Relaxed structures from a DFT study of MoOF3 adsorbed on Mo(110) precovered with 10.7 O per nm²

They can include metastable forms and reference structures, such as a clean host or a free molecule. Learned potentials proposed many of the starting structures, and made any amorphous part.

A slab (F3Mo65O13), relaxed in rev-vdW-DF2 with the first 32 atoms held:
81
Lattice="10.9074 0 0 -3.6358 10.2836 0 0 0 22.5" pbc="T T F"
Mo 0 0 6
Mo 2.727 0 6
Mo 5.454 0 6
Mo 8.181 0 6
Mo -0.909 2.571 6
Mo 1.818 2.571 6
Mo 4.545 2.571 6
Mo 7.272 2.571 6
Mo -1.818 5.142 6
Mo 0.909 5.142 6
Mo 3.636 5.142 6
Mo 6.363 5.142 6
Mo -2.727 7.713 6
Mo 0 7.713 6
Mo 2.727 7.713 6
Mo 5.454 7.713 6
Mo 0.909 1.285 8.226
Mo 3.636 1.285 8.226
Mo 6.363 1.285 8.226
Mo 9.089 1.285 8.226
Mo 0 3.856 8.226
Mo 2.727 3.856 8.226
Mo 5.454 3.856 8.226
Mo 8.181 3.856 8.226
Mo -0.909 6.427 8.226
Mo 1.818 6.427 8.226
Mo 4.545 6.427 8.226
Mo 7.272 6.427 8.226
Mo -1.818 8.998 8.226
Mo 0.909 8.998 8.226
Mo 3.636 8.998 8.226
Mo 6.363 8.998 8.226
Mo 2.752 0.001 10.401
Mo 1.813 2.57 10.448
Mo 0.917 5.137 10.448
Mo 1.846 10.201 10.446
Mo 10.896 0.029 10.47
Mo 4.565 2.501 10.453
Mo 7.319 2.533 10.507
Mo 9.983 2.59 10.525
Mo 3.659 5.078 10.46
Mo 6.387 5.111 10.454
Mo 9.077 5.174 10.486
Mo 2.756 7.64 10.462
Mo 0.009 7.694 10.463
Mo 5.482 7.667 10.457
Mo 8.147 7.756 10.461
Mo 4.594 10.24 10.511
Mo 5.543 3.497 12.648
Mo -0.854 6.537 12.624
Mo -1.788 9.113 12.568
Mo 6.454 0.892 12.66
Mo 3.728 1.196 12.655
Mo 1.034 1.36 12.671
Mo 2.809 3.771 12.713
Mo 0.07 3.985 12.68
Mo 4.685 6.081 12.656
Mo 1.913 6.339 12.732
Mo 3.773 8.619 12.674
Mo 0.989 8.915 12.73
Mo 8.045 4.297 12.819
Mo 7.246 6.814 12.772
Mo 6.28 9.477 12.884
Mo 8.916 1.751 12.976
O 8.045 0.029 13.742
O 7.134 2.56 13.729
O 6.366 5.139 13.679
O 5.479 7.761 13.689
O 4.966 0.248 13.914
O 10.435 0.829 13.895
O 4.106 2.76 13.885
O 1.355 2.968 13.878
O 9.468 3.446 13.916
O 3.256 5.385 13.906
O 0.386 5.616 13.883
O 2.309 7.954 13.923
O -0.621 8.175 13.967
F 8.032 6.896 14.894
Mo -2.402 8.791 14.936
F -1.374 10.069 15.787
F 6.911 9.104 15.874

A slab (F3Mo65O13), relaxed in rev-vdW-DF2 with the first 32 atoms held:
81
Lattice="10.9074 0 0 -3.6358 10.2836 0 0 0 22.5" pbc="T T F"
Mo 0 0 6
Mo 2.727 0 6
Mo 5.454 0 6
Mo 8.181 0 6
Mo -0.909 2.571 6
Mo 1.818 2.571 6
Mo 4.545 2.571 6
Mo 7.272 2.571 6
Mo -1.818 5.142 6
Mo 0.909 5.142 6
Mo 3.636 5.142 6
Mo 6.363 5.142 6
Mo -2.727 7.713 6
Mo 0 7.713 6
Mo 2.727 7.713 6
Mo 5.454 7.713 6
Mo 0.909 1.285 8.226
Mo 3.636 1.285 8.226
Mo 6.363 1.285 8.226
Mo 9.089 1.285 8.226
Mo 0 3.856 8.226
Mo 2.727 3.856 8.226
Mo 5.454 3.856 8.226
Mo 8.181 3.856 8.226
Mo -0.909 6.427 8.226
Mo 1.818 6.427 8.226
Mo 4.545 6.427 8.226
Mo 7.272 6.427 8.226
Mo -1.818 8.998 8.226
Mo 0.909 8.998 8.226
Mo 3.636 8.998 8.226
Mo 6.363 8.998 8.226
Mo -1.803 5.13 10.431
Mo 0.937 5.122 10.439
Mo 6.355 5.118 10.432
Mo 0.034 7.706 10.424
Mo 7.286 2.549 10.48
Mo -0.884 2.562 10.474
Mo 1.832 2.565 10.471
Mo 4.542 2.552 10.481
Mo 3.654 5.121 10.46
Mo -2.699 7.691 10.465
Mo 2.754 7.692 10.478
Mo 5.511 7.681 10.524
Mo 4.583 10.247 10.49
Mo -3.618 10.259 10.498
Mo -0.898 10.275 10.46
Mo 1.839 10.266 10.491
Mo 8.188 3.722 12.63
Mo -0.763 6.389 12.612
Mo 1.952 6.447 12.634
Mo -1.687 8.993 12.596
Mo 9.175 1.143 12.712
Mo 0.989 1.249 12.71
Mo 6.44 1.196 12.747
Mo 3.713 1.258 12.719
Mo -0.022 3.812 12.677
Mo 5.492 3.778 12.699
Mo 7.419 6.265 12.717
Mo 4.658 6.351 12.717
Mo 3.782 8.925 12.742
Mo 1.024 8.976 12.71
Mo 2.715 3.854 12.751
Mo 6.525 8.893 12.985
O 9.492 2.865 13.835
O 2.276 0.293 13.864
O 5.024 0.31 13.915
O 7.762 0.273 13.931
O 10.51 0.316 13.945
O 6.822 2.85 13.877
O 1.301 2.93 13.883
O 4.068 2.894 13.895
O 5.967 5.426 13.883
O 3.148 5.484 13.886
O 2.313 8.034 13.88
O -0.595 7.988 14.004
O 5.063 7.959 13.961
F -0.536 5.537 14.598
Mo -2.156 6.912 14.75
F 7.524 8.38 15.123
F 8.059 5.763 16.029

A slab (F3Mo65O13), relaxed in rev-vdW-DF2 with the first 32 atoms held:
81
Lattice="10.9074 0 0 -3.6358 10.2836 0 0 0 22.5" pbc="T T F"
Mo 0 0 6
Mo 2.727 0 6
Mo 5.454 0 6
Mo 8.181 0 6
Mo -0.909 2.571 6
Mo 1.818 2.571 6
Mo 4.545 2.571 6
Mo 7.272 2.571 6
Mo -1.818 5.142 6
Mo 0.909 5.142 6
Mo 3.636 5.142 6
Mo 6.363 5.142 6
Mo -2.727 7.713 6
Mo 0 7.713 6
Mo 2.727 7.713 6
Mo 5.454 7.713 6
Mo 0.909 1.285 8.226
Mo 3.636 1.285 8.226
Mo 6.363 1.285 8.226
Mo 9.089 1.285 8.226
Mo 0 3.856 8.226
Mo 2.727 3.856 8.226
Mo 5.454 3.856 8.226
Mo 8.181 3.856 8.226
Mo -0.909 6.427 8.226
Mo 1.818 6.427 8.226
Mo 4.545 6.427 8.226
Mo 7.272 6.427 8.226
Mo -1.818 8.998 8.226
Mo 0.909 8.998 8.226
Mo 3.636 8.998 8.226
Mo 6.363 8.998 8.226
Mo 4.516 2.539 10.402
Mo 3.6 5.168 10.407
Mo 6.383 5.18 10.402
Mo 2.702 0.002 10.479
Mo 5.446 0.002 10.48
Mo 8.124 0.047 10.507
Mo 10.871 0.026 10.485
Mo 1.794 2.588 10.475
Mo 7.219 2.608 10.52
Mo 9.935 2.609 10.507
Mo 9.085 5.149 10.48
Mo 0.896 5.158 10.466
Mo -0.007 7.717 10.47
Mo 2.708 7.72 10.466
Mo 5.429 7.729 10.475
Mo 8.17 7.735 10.479
Mo 5.314 3.955 12.475
Mo 0.74 1.332 12.717
Mo 3.513 1.272 12.652
Mo 2.665 3.822 12.656
Mo -0.068 3.932 12.703
Mo 1.833 6.417 12.737
Mo -0.937 6.513 12.709
Mo 4.556 6.497 12.656
Mo 7.243 6.548 12.652
Mo 0.819 8.996 12.709
Mo 3.542 9.037 12.703
Mo -1.906 9.06 12.742
Mo 6.263 9.143 12.717
Mo 8.896 1.422 12.796
Mo 6.123 1.277 12.864
Mo 8.109 4.085 12.863
O 2.233 2.217 13.838
O 5.926 7.44 13.838
O -0.548 2.285 13.898
O 1.421 4.766 13.876
O -1.303 4.874 13.932
O -2.291 7.43 13.882
O 0.491 7.365 13.905
O 3.251 7.355 13.876
O 2.242 9.888 13.932
O -3.23 9.997 13.927
O -0.497 9.966 13.881
O 4.935 10.039 13.898
O 7.537 2.383 14.109
Mo 5.928 3.521 14.693
F 4.975 1.765 14.767
F 7.267 5.003 14.767
F 4.737 4.365 15.852

A slab (F3Mo65O13), relaxed in rev-vdW-DF2 with the first 32 atoms held:
81
Lattice="10.9074 0 0 -3.6358 10.2836 0 0 0 22.5" pbc="T T F"
Mo 0 0 6
Mo 2.727 0 6
Mo 5.454 0 6
Mo 8.181 0 6
Mo -0.909 2.571 6
Mo 1.818 2.571 6
Mo 4.545 2.571 6
Mo 7.272 2.571 6
Mo -1.818 5.142 6
Mo 0.909 5.142 6
Mo 3.636 5.142 6
Mo 6.363 5.142 6
Mo -2.727 7.713 6
Mo 0 7.713 6
Mo 2.727 7.713 6
Mo 5.454 7.713 6
Mo 0.909 1.285 8.226
Mo 3.636 1.285 8.226
Mo 6.363 1.285 8.226
Mo 9.089 1.285 8.226
Mo 0 3.856 8.226
Mo 2.727 3.856 8.226
Mo 5.454 3.856 8.226
Mo 8.181 3.856 8.226
Mo -0.909 6.427 8.226
Mo 1.818 6.427 8.226
Mo 4.545 6.427 8.226
Mo 7.272 6.427 8.226
Mo -1.818 8.998 8.226
Mo 0.909 8.998 8.226
Mo 3.636 8.998 8.226
Mo 6.363 8.998 8.226
Mo 0.07 0.005 10.414
Mo 2.803 0 10.443
Mo 5.517 0.006 10.448
Mo 8.24 0.009 10.432
Mo 4.548 2.565 10.448
Mo 9.989 2.566 10.433
Mo 0.878 5.161 10.423
Mo 2.793 7.712 10.434
Mo 1.826 2.564 10.471
Mo 7.288 2.566 10.486
Mo 3.582 5.143 10.522
Mo 6.338 5.14 10.539
Mo 9.044 5.159 10.543
Mo -2.66 7.686 10.464
Mo 0.05 7.697 10.472
Mo 5.508 7.689 10.477
Mo -0.07 3.781 12.58
Mo 1.274 9.013 12.631
Mo 3.983 8.994 12.605
Mo 6.712 8.964 12.556
Mo -1.501 9.066 12.63
Mo 1.017 1.241 12.668
Mo 3.75 1.24 12.716
Mo 6.486 1.22 12.717
Mo 9.198 1.198 12.716
Mo 2.625 3.747 12.658
Mo 5.363 3.71 12.699
Mo 8.174 3.666 12.846
Mo 1.356 6.365 12.761
Mo 4.056 6.359 12.878
Mo 6.773 6.35 12.922
Mo -1.428 6.418 12.979
O 2.669 7.627 13.664
O 5.41 7.822 13.689
O 8.073 7.81 13.681
O -0.117 7.863 13.69
O 0.053 5.369 13.819
O 5.086 0.306 13.895
O 7.828 0.259 13.885
O 2.338 0.353 13.902
O 6.69 2.837 13.944
O 3.9 2.904 13.904
O 5.371 5.315 13.928
O 8.139 5.312 13.999
O 1.008 2.846 14.068
F 10.471 0.551 14.408
Mo -0.865 2.586 14.867
F -0.94 4.181 15.81
F 8.733 1.823 15.942

A slab (F3Mo65O13), relaxed in rev-vdW-DF2 with the first 32 atoms held:
81
Lattice="10.9074 0 0 -3.6358 10.2836 0 0 0 22.5" pbc="T T F"
Mo 0 0 6
Mo 2.727 0 6
Mo 5.454 0 6
Mo 8.181 0 6
Mo -0.909 2.571 6
Mo 1.818 2.571 6
Mo 4.545 2.571 6
Mo 7.272 2.571 6
Mo -1.818 5.142 6
Mo 0.909 5.142 6
Mo 3.636 5.142 6
Mo 6.363 5.142 6
Mo -2.727 7.713 6
Mo 0 7.713 6
Mo 2.727 7.713 6
Mo 5.454 7.713 6
Mo 0.909 1.285 8.226
Mo 3.636 1.285 8.226
Mo 6.363 1.285 8.226
Mo 9.089 1.285 8.226
Mo 0 3.856 8.226
Mo 2.727 3.856 8.226
Mo 5.454 3.856 8.226
Mo 8.181 3.856 8.226
Mo -0.909 6.427 8.226
Mo 1.818 6.427 8.226
Mo 4.545 6.427 8.226
Mo 7.272 6.427 8.226
Mo -1.818 8.998 8.226
Mo 0.909 8.998 8.226
Mo 3.636 8.998 8.226
Mo 6.363 8.998 8.226
Mo 4.53 2.525 10.392
Mo 6.341 5.179 10.36
Mo 5.507 7.713 10.438
Mo 0.063 0.002 10.465
Mo 2.793 -0.001 10.464
Mo 5.535 0.013 10.462
Mo 8.246 0.017 10.475
Mo -0.908 2.567 10.452
Mo 1.822 2.573 10.479
Mo 7.281 2.561 10.481
Mo 0.898 5.142 10.541
Mo 9.041 5.129 10.512
Mo 3.585 5.157 10.471
Mo -2.679 7.7 10.451
Mo 0.044 7.677 10.499
Mo 2.788 7.69 10.498
Mo 5.397 3.843 12.37
Mo 8.101 3.853 12.645
Mo 4.037 8.973 12.641
Mo 6.749 9.007 12.642
Mo 1.029 1.226 12.724
Mo 9.169 1.253 12.746
Mo -0.076 3.739 12.682
Mo 6.861 6.381 12.654
Mo -1.441 9.044 12.662
Mo 1.302 9.038 12.656
Mo 3.775 1.223 12.758
Mo 2.695 3.687 12.772
Mo -1.347 6.412 12.833
Mo 6.471 1.297 12.943
Mo 4.079 6.327 12.866
Mo 1.349 6.428 12.955
O 5.42 7.624 13.646
O 8.177 7.662 13.659
O -0.019 7.845 13.737
O 2.648 7.845 13.74
O 7.862 0.205 13.919
O 2.387 0.315 13.93
O 10.534 0.304 13.901
O 1.233 2.862 13.916
O 9.367 2.94 13.877
O 2.731 5.33 13.92
O -0.063 5.358 13.909
O 5.054 0.232 13.974
F 3.763 2.763 14.648
Mo 5.655 3.641 14.728
F 7.377 4.76 14.659
O 6.516 2.114 14.907
F 4.939 5.061 15.741

A slab (Mo64O12), relaxed in rev-vdW-DF2 with the first 32 atoms held:
76
Lattice="10.9074 0 0 -3.6358 10.2836 0 0 0 22.5" pbc="T T F"
Mo 0 0 6
Mo 2.727 0 6
Mo 5.454 0 6
Mo 8.181 0 6
Mo -0.909 2.571 6
Mo 1.818 2.571 6
Mo 4.545 2.571 6
Mo 7.272 2.571 6
Mo -1.818 5.142 6
Mo 0.909 5.142 6
Mo 3.636 5.142 6
Mo 6.363 5.142 6
Mo -2.727 7.713 6
Mo 0 7.713 6
Mo 2.727 7.713 6
Mo 5.454 7.713 6
Mo 0.909 1.285 8.226
Mo 3.636 1.285 8.226
Mo 6.363 1.285 8.226
Mo 9.089 1.285 8.226
Mo 0 3.856 8.226
Mo 2.727 3.856 8.226
Mo 5.454 3.856 8.226
Mo 8.181 3.856 8.226
Mo -0.909 6.427 8.226
Mo 1.818 6.427 8.226
Mo 4.545 6.427 8.226
Mo 7.272 6.427 8.226
Mo -1.818 8.998 8.226
Mo 0.909 8.998 8.226
Mo 3.636 8.998 8.226
Mo 6.363 8.998 8.226
Mo -1.79 5.136 10.442
Mo 0.945 5.117 10.428
Mo -2.696 7.691 10.434
Mo 0.015 7.688 10.442
Mo -0.877 2.565 10.485
Mo 1.836 2.561 10.477
Mo 4.551 2.567 10.483
Mo 7.288 2.562 10.482
Mo 3.651 5.127 10.477
Mo 6.382 5.138 10.469
Mo 2.743 7.685 10.485
Mo 5.492 7.686 10.486
Mo -3.597 10.256 10.486
Mo -0.899 10.267 10.469
Mo 1.832 10.271 10.482
Mo 4.58 10.259 10.496
Mo -0.86 6.393 12.55
Mo 1.009 1.227 12.727
Mo 6.457 1.219 12.744
Mo 9.185 1.164 12.723
Mo 3.723 1.279 12.725
Mo 8.204 3.738 12.652
Mo -0.019 3.825 12.684
Mo 5.489 3.776 12.725
Mo 7.391 6.301 12.665
Mo 4.634 6.353 12.727
Mo 1.842 6.456 12.684
Mo -1.66 8.928 12.666
Mo 3.782 8.948 12.723
Mo 6.549 8.867 12.722
Mo 1.028 9.015 12.652
Mo 2.708 3.87 12.759
O 2.325 0.206 13.871
O 10.53 0.21 13.881
O 5.028 0.312 13.896
O 7.777 0.286 13.927
O 1.287 2.914 13.886
O 4.06 2.914 13.919
O 6.836 2.868 13.896
O 9.514 2.868 13.862
O 3.135 5.528 13.886
O 6.034 5.453 13.872
O 5.131 7.999 13.881
O 2.286 8.071 13.862
